Relaxed structures from a DFT study of an O vacancy near the interface of monoclinic HfO2(001) on amorphous SiO2

They can include metastable forms and reference structures, such as a clean host or a free molecule. Learned potentials proposed many of the starting structures, and made any amorphous part.

A periodic cell (Hf100O355Si78, charge +2), relaxed in HSE06:
533
Lattice="11.5873 11.5557 0 -11.3424 11.5557 0 0 0 26.6217" pbc="T T T"
O 0.735 4.041 0.029
O -0.913 1.855 0.122
O 1.4 6.653 0.141
O -3.433 8.759 0.103
O 7.976 8.901 0.11
O -7.946 11.294 0.116
O 3.475 11.3 0.079
O -0.818 13.354 0.112
O 0.651 15.62 0.054
O 3.019 20.176 0.101
O 1.28 18.282 0.181
O -5.164 15.693 0.293
O 6.381 15.708 0.308
O -1.696 5.227 0.428
O 0.683 9.242 0.495
O 2.931 13.834 0.515
O -8.469 13.851 0.525
O -1.737 16.836 0.487
O 0.74 20.855 0.522
O 5.521 7.07 0.601
O 7.603 11.786 0.646
O -5.982 7.021 0.74
Hf 5.697 11.429 0.748
O -3.859 11.758 0.664
Hf 3.639 6.715 0.809
Hf -5.739 11.318 0.8
Hf -1.405 8.97 0.973
Hf 3.705 18.328 0.969
Hf -1.307 20.567 0.986
Hf -3.596 4.452 1.235
Hf 0.942 13.755 1.224
Hf 0.833 2.202 1.253
Hf -3.561 16.006 1.267
Hf -2.18 12.306 1.424
Hf 9.281 12.319 1.417
Hf 4.921 14.761 1.393
Hf 2.462 10.049 1.509
Hf -6.571 14.74 1.457
Hf 0.203 5.546 1.571
Hf -9.024 10.062 1.577
Hf 0.281 17.125 1.582
Hf -4.579 7.92 1.678
Hf 6.855 7.978 1.663
O 3.694 4.928 1.791
O 1.356 11.829 1.763
O -10.077 11.858 1.792
O -3.008 14.205 1.819
O 8.492 14.208 1.826
O 3.798 16.447 1.764
O -5.512 9.671 1.938
O 5.897 9.71 1.887
O -0.758 7.305 1.981
O -0.7 18.884 1.99
O -3.654 6.13 2.426
O -1.294 10.646 2.392
O 10.165 10.665 2.408
O -5.839 12.978 2.382
O 5.632 12.992 2.362
O 0.947 3.751 2.544
O 3.319 8.293 2.48
O 1.062 15.308 2.537
O -3.589 17.696 2.45
O -8.14 8.337 2.577
O -0.598 1.714 2.744
O -2.78 8.619 2.717
O 8.639 8.643 2.712
O 3.904 10.94 2.748
O -0.484 13.265 2.738
O 1.673 6.226 2.844
O -7.519 10.931 2.758
O -5.016 15.537 2.83
O 6.479 15.546 2.818
O 1.834 17.807 2.797
O -1.114 5.07 3.172
O 1.309 9.709 3.241
O -7.77 14.394 3.235
O 3.711 14.395 3.218
O -1 16.646 3.203
O -3.154 12.083 3.3
O 8.299 12.088 3.286
O 1.409 21.275 3.276
O 5.881 7.538 3.431
O -5.53 7.532 3.483
Hf 0.382 11.522 3.645
Hf 2.645 4.611 3.727
Hf -1.921 6.929 3.705
Hf 4.86 9.321 3.728
Hf -11.098 11.534 3.675
Hf -4.154 13.812 3.712
Hf 7.304 13.823 3.701
Hf 2.775 16.149 3.692
Hf -1.822 18.501 3.709
Hf -6.578 9.306 3.769
Hf 4.115 12.591 4.029
Hf 1.795 7.908 4.109
Hf -2.762 10.26 4.111
Hf 8.685 10.275 4.11
Hf -7.343 12.583 4.052
Hf 1.92 19.459 4.143
Hf -0.581 3.332 4.166
Hf -5.121 5.649 4.182
Hf -0.452 14.885 4.156
Hf -5.008 17.228 4.183
O -9.371 12.316 4.42
O 2.089 12.325 4.402
O -2.577 3.014 4.516
O 4.35 5.353 4.502
O -4.774 9.995 4.479
O 6.671 9.989 4.46
O -2.457 14.578 4.509
O 4.471 16.92 4.483
O -0.209 7.535 4.559
O -0.093 19.098 4.557
O -0.886 10.537 5.039
O 10.567 10.542 5.049
O -5.454 12.855 5.043
O 6.006 12.854 5.029
O 1.33 3.622 5.105
O -3.218 5.915 5.094
O 3.659 8.236 5.123
O 1.455 15.182 5.093
O -3.108 17.478 5.106
O -7.792 8.233 5.163
O -0.28 1.451 5.341
O -7.058 10.705 5.344
O 4.396 10.705 5.329
O -0.159 13.011 5.334
O 2.096 6.059 5.417
O -2.478 8.367 5.369
O -4.709 15.32 5.389
O 6.757 15.314 5.385
O 2.214 17.622 5.402
O -2.363 19.929 5.366
O -0.945 4.387 5.939
O 1.384 8.959 5.894
O -3.157 11.281 5.923
O 8.296 11.287 5.919
O -7.722 13.591 5.906
O 3.74 13.588 5.891
O -0.822 15.935 5.94
O 1.509 20.513 5.914
O -5.483 6.571 6.046
O 5.974 6.605 6.027
Hf 1.616 1.73 6.302
Hf -0.586 8.613 6.344
Hf -5.157 10.955 6.308
Hf 6.293 10.952 6.294
Hf 1.737 13.285 6.287
Hf -0.469 20.172 6.345
Hf -2.96 4.047 6.352
Hf 3.948 6.351 6.384
Hf -2.836 15.606 6.351
Hf 4.074 17.903 6.38
Hf 3.115 9.65 6.731
Hf -1.418 11.969 6.714
Hf 10.038 11.968 6.722
Hf -6.007 14.309 6.734
Hf 5.455 14.298 6.721
Hf 0.788 5.062 6.801
Hf -3.749 7.347 6.788
Hf -8.341 9.649 6.754
Hf 0.912 16.616 6.786
Hf -3.628 18.906 6.792
O 2.151 11.439 7.04
O -4.739 9.117 7.105
O 6.733 9.125 7.107
O -9.309 11.44 7.051
O -2.354 13.789 7.135
O 9.117 13.79 7.143
O 4.505 16.08 7.14
O 4.386 4.535 7.155
O -0.134 6.851 7.236
O -0.013 18.407 7.231
O -0.574 10.272 7.64
O -0.452 21.827 7.643
O 1.663 3.347 7.72
O -2.887 5.654 7.749
O 4.007 7.961 7.748
O -5.126 12.602 7.663
O 6.34 12.598 7.655
O 1.781 14.903 7.704
O -7.454 7.952 7.766
O -2.765 17.21 7.759
O -6.669 10.517 7.934
O 4.792 10.516 7.923
O 0.239 12.836 7.95
O 0.116 1.283 7.958
O 2.457 5.914 8.041
O -2.101 8.19 8.032
O -4.308 15.175 7.995
O 7.158 15.172 7.989
O 2.582 17.466 8.03
O -1.978 19.745 8.029
O 2.006 9.295 8.488
O -2.51 11.634 8.51
O 8.954 11.633 8.516
O -7.054 13.99 8.55
O 4.407 13.982 8.53
O 2.139 20.855 8.504
O -0.302 4.703 8.614
O -0.184 16.258 8.605
O -4.786 7.038 8.675
O 6.665 7.034 8.665
Hf -5.791 8.805 8.947
Hf 5.668 8.809 8.94
Hf -10.37 11.109 8.888
Hf 1.094 11.105 8.881
Hf -3.426 13.421 8.905
Hf 8.04 13.424 8.912
Hf 3.321 4.209 8.986
Hf 3.453 15.761 8.972
Hf -1.236 6.511 9.072
Hf -1.105 18.064 9.063
Hf -6.649 12.151 9.297
Hf 4.825 12.15 9.286
Hf 0.157 2.892 9.391
Hf -4.36 5.206 9.426
Hf -2.095 9.829 9.365
Hf 9.371 9.827 9.367
Hf 0.28 14.446 9.371
Hf -4.248 16.766 9.435
Hf 2.474 7.56 9.456
Hf 2.614 19.107 9.457
O 7.384 9.538 9.736
O -4.082 9.556 9.73
O -8.641 11.823 9.683
O 2.829 11.809 9.671
O -1.828 2.43 9.889
O 0.514 7.114 9.925
O -1.705 13.986 9.876
O -6.256 16.46 9.862
O 5.22 16.455 9.855
O 0.648 18.66 9.923
O -0.219 10.14 10.208
O -0.093 21.698 10.205
O 2.016 3.19 10.328
O -4.767 12.417 10.26
O 6.704 12.407 10.256
O 2.138 14.745 10.297
O -2.497 5.354 10.355
O -7.04 7.745 10.39
O 4.412 7.747 10.38
O -2.385 16.941 10.385
O -6.337 10.239 10.514
O 5.134 10.239 10.514
O 0.588 12.554 10.55
O -4.005 14.853 10.533
O 7.455 14.853 10.528
O 0.465 1 10.561
O 2.816 5.614 10.638
O 2.956 17.163 10.625
O -1.794 7.922 10.732
O -1.653 19.482 10.722
O 2.092 8.858 11.093
O -2.509 10.984 11.13
O 8.956 10.96 11.137
O -7.033 13.172 11.093
O 4.433 13.188 11.059
O 2.229 20.399 11.1
O -0.098 15.428 11.246
O -0.224 3.881 11.264
O -4.746 6.141 11.509
Hf 2.438 12.789 11.527
O -4.64 17.691 11.493
Hf -2.263 3.651 11.59
Hf 4.69 5.95 11.616
Hf -4.422 10.505 11.599
Hf 7.049 10.473 11.614
Hf -9.03 12.782 11.553
Hf -2.133 15.181 11.587
Hf 4.833 17.489 11.616
Hf 0.076 8.286 11.706
Hf 0.231 19.825 11.708
Hf -0.729 11.567 11.835
Hf 10.737 11.556 11.834
Hf -5.228 13.788 11.796
Hf 6.239 13.771 11.794
Hf -7.622 9.479 11.904
Hf 3.826 9.501 11.891
Hf 1.533 4.616 12.049
Hf 1.66 16.166 12.02
Hf -3.116 7.08 12.449
O -3.969 8.814 12.382
O 7.507 8.77 12.377
O -8.472 11.143 12.356
O 2.988 11.164 12.358
Hf -2.944 18.596 12.354
O -6.361 15.44 12.462
O 5.129 15.443 12.471
O 1.414 6.908 12.568
O 1.577 18.432 12.556
O -0.477 9.872 12.713
O -0.341 21.412 12.708
O -1.745 13.233 12.819
O 9.744 13.221 12.816
O 2.654 14.475 12.84
O 2.526 2.923 12.891
O 7.313 12.25 12.884
O -4.171 12.264 12.893
O -7.475 7.717 13
O 3.97 7.754 12.993
O 7.727 14.651 13.035
O -2.165 5.009 13.074
O -6.032 10.552 13.079
O 5.423 10.551 13.097
O -3.759 14.662 13.053
O -2.006 16.521 13.057
O -1.048 7.137 13.219
O -10.676 12.211 13.168
O 0.768 12.248 13.173
O -0.872 18.646 13.172
O 3.251 5.441 13.253
O 3.4 16.947 13.254
Si 4.106 14.723 13.536
Si 2.676 6.93 13.574
O 4.885 13.211 13.591
Si -7.347 14.717 13.555
O 0.579 16.353 13.646
Si 2.826 18.436 13.578
O 0.423 4.827 13.657
O -6.602 13.198 13.655
Si -3.135 13.297 13.669
Si 8.351 13.287 13.653
Si -0.925 5.634 13.935
Si -0.776 17.151 13.917
Si -6.342 11.629 14.245
Si 5.116 11.665 14.234
O 1.555 9.876 14.282
O -3.305 18.465 14.329
O 1.69 21.351 14.264
O -3.603 7.004 14.4
Si -10.674 11.256 14.462
Si 0.763 11.324 14.489
O 4.018 15.143 15.049
O -7.321 15.288 15.023
O 2.259 7.454 15.051
O -7.564 11.031 15.076
O -0.741 11.049 15.087
O 10.758 10.998 15.078
O 3.872 11.16 15.089
O 2.394 18.93 15.058
O -3.216 13.278 15.295
O 8.279 13.293 15.277
O -5.248 11.807 15.411
O 6.218 11.87 15.384
O -1.142 5.452 15.529
Si 1.588 8.851 15.543
O 8.935 9.089 15.531
O -0.993 16.927 15.511
Si 1.698 20.318 15.525
O -2.509 9.086 15.552
O -9.858 11.925 15.714
Si -3.161 19.211 15.723
Si -3.401 7.741 15.806
O 1.561 11.997 15.751
O 0.06 8.72 16.024
Si -1.162 9.798 16.039
O 0.155 20.165 15.954
Si -1.021 21.296 16.008
Si 6.964 13.009 16.234
O 6.707 7.893 16.327
Si -8.602 11.073 16.289
Si 2.846 11.183 16.316
Si -4.51 12.945 16.266
O -4.785 8.187 16.513
O -5.429 14.271 16.531
O 6.076 14.362 16.468
Si -6.801 15.14 16.525
Si 4.673 15.197 16.508
O -9.041 9.55 16.668
O 2.457 9.637 16.674
O 4.783 16.769 16.853
O -2.691 6.835 16.976
Si -1.179 17.377 17.041
O -2.405 18.423 16.954
O 4.738 5.09 17.08
Si -1.402 5.874 17.059
O -8.024 14.45 17.314
O 4.48 7.737 17.526
O 10.182 10.249 17.519
O -1.382 10.339 17.536
O 3.577 14.553 17.491
O -0.122 6.686 17.623
Si 5.973 8.377 17.646
O -8.003 11.82 17.58
O 3.432 11.92 17.615
O 0.184 18.062 17.571
O -4.189 12.329 17.725
O 7.27 12.373 17.69
O -6.984 7.735 17.771
O 6.188 9.955 17.787
O 2.407 6.111 17.92
Si 3.994 6.242 17.933
Si -5.503 8.419 17.928
Si 4.204 17.73 18.031
O -1.563 4.66 18.158
O -1.473 16.202 18.173
O -5.401 10.003 18.276
Si -8.44 13.222 18.256
O 2.625 17.52 18.276
Si 3.119 13.31 18.388
O 1.338 1.63 18.598
Si 1.03 6.433 18.702
Si 6.929 11.107 18.662
O 1.547 13.378 18.738
Si 1.168 17.924 18.835
Si -4.526 11.225 18.882
O 6.537 7.749 19.072
Si -1.495 10.643 19.1
Si 9.946 10.561 19.067
O -4.851 7.673 19.221
O 8.34 10.637 19.32
O 4.992 17.236 19.348
O 10.695 11.934 19.433
O -0.668 11.988 19.424
O 4.516 6.031 19.471
O -3.077 10.783 19.481
Si -0.83 4.38 19.602
O 0.587 5.176 19.615
O 1.243 7.742 19.608
O -7.558 13.413 19.582
O 1.323 19.313 19.618
O 4.034 13.357 19.704
Si -0.875 15.934 19.678
Si 0.246 1.453 19.783
O 5.848 11.406 19.822
O 0.451 16.857 19.838
O -0.534 2.84 19.913
Si 0.423 13.083 19.866
O -0.79 9.45 19.951
O -0.71 20.966 19.985
Si -5.366 6.41 20.081
Si 5.818 6.739 20.059
O -5.443 11.87 20.082
O -0.444 14.433 20.052
O -4.149 5.381 20.262
O -9.737 10.157 20.445
O 1.761 10.152 20.434
Si 0.659 8.954 20.477
Si 0.755 20.505 20.51
O -4.545 17.16 20.614
Si 4.881 12.384 20.663
Si -6.733 12.624 20.693
O -2.053 16.279 20.785
O -1.703 4.876 20.866
O -10.292 12.587 21.149
O 1.221 12.577 21.208
Si -3.172 4.994 21.485
O -5.952 6.813 21.546
O 5.222 7.499 21.452
O 3.738 11.578 21.526
O -7.791 11.693 21.516
O 5.927 13.269 21.503
Si -9.385 11.293 21.554
Si 2.136 11.267 21.563
O -6.161 13.879 21.609
Si -3.354 16.685 21.594
O 0.537 8.476 22.027
O 5.353 15.745 22.032
O 7.874 15.133 22.122
O 0.637 20.052 22.065
Si 6.375 14.54 22.372
O -4.127 15.467 22.441
O -3.182 6.215 22.569
Si 5.206 17.247 22.628
O -3.073 17.91 22.625
Si 4.896 6.624 22.699
Si -5.343 14.506 22.797
O 3.608 5.773 22.937
O 1.693 10.606 23
O -9.818 10.66 23.004
O 3.714 17.39 23.164
Si 0.743 9.319 23.388
Si 0.844 20.91 23.416
O 5.97 6.247 23.756
O -5.376 5.803 23.894
Si -3.981 6.59 23.938
O -5.061 13.373 23.917
O 6.211 14.001 23.9
O -0.683 9.769 23.963
O -6.599 15.177 24.027
Si -3.838 18.388 23.973
O -0.604 21.352 23.966
O 7.218 8.367 24.226
O 2.029 4.265 24.295
Si 3.503 4.857 24.343
O -4.289 8.135 24.27
O -1.184 12.223 24.34
O 10.349 12.268 24.336
O -0.135 2.972 24.418
O -0.109 14.519 24.423
O 1.852 16.191 24.367
O 1.385 8.37 24.537
O -3.167 10.397 24.527
O 8.291 10.587 24.553
O -7.777 12.953 24.64
O 3.693 12.97 24.596
Si 3.358 16.699 24.589
O 1.473 20.009 24.598
O -0.398 5.518 24.739
O -0.621 17.035 24.746
Si -1.635 10.737 24.816
Si 9.846 10.81 24.826
Si -6.333 13.624 24.887
Si 4.967 13.968 24.909
Si 0.578 4.277 25.044
O 4.3 15.428 24.958
O -3.072 5.983 25.133
Si 0.468 15.89 25.067
Si -0.307 1.62 25.235
Si -0.224 13.142 25.213
O -3.177 17.641 25.217
Si -4.146 9.369 25.323
Si 7.317 9.57 25.352
O 3.808 5.671 25.631
Si -1.568 6.159 25.688
O 5.936 10.255 25.73
O -10.153 12.623 25.715
O 1.283 12.619 25.664
O 3.558 17.737 25.748
O -5.472 10.141 25.789
Si -1.635 17.763 25.763
O -1.138 7.663 25.997
Si 2.917 12.637 25.981
O -1.203 19.27 26.001
Si 1.442 8.165 26.142
Si -8.539 12.618 26.052
Si 1.522 19.764 26.191
O -1.438 10.716 26.426
O 10.029 10.784 26.439
O -6.039 13.354 26.415
O 5.371 13.388 26.387
O 2.979 8.566 26.582
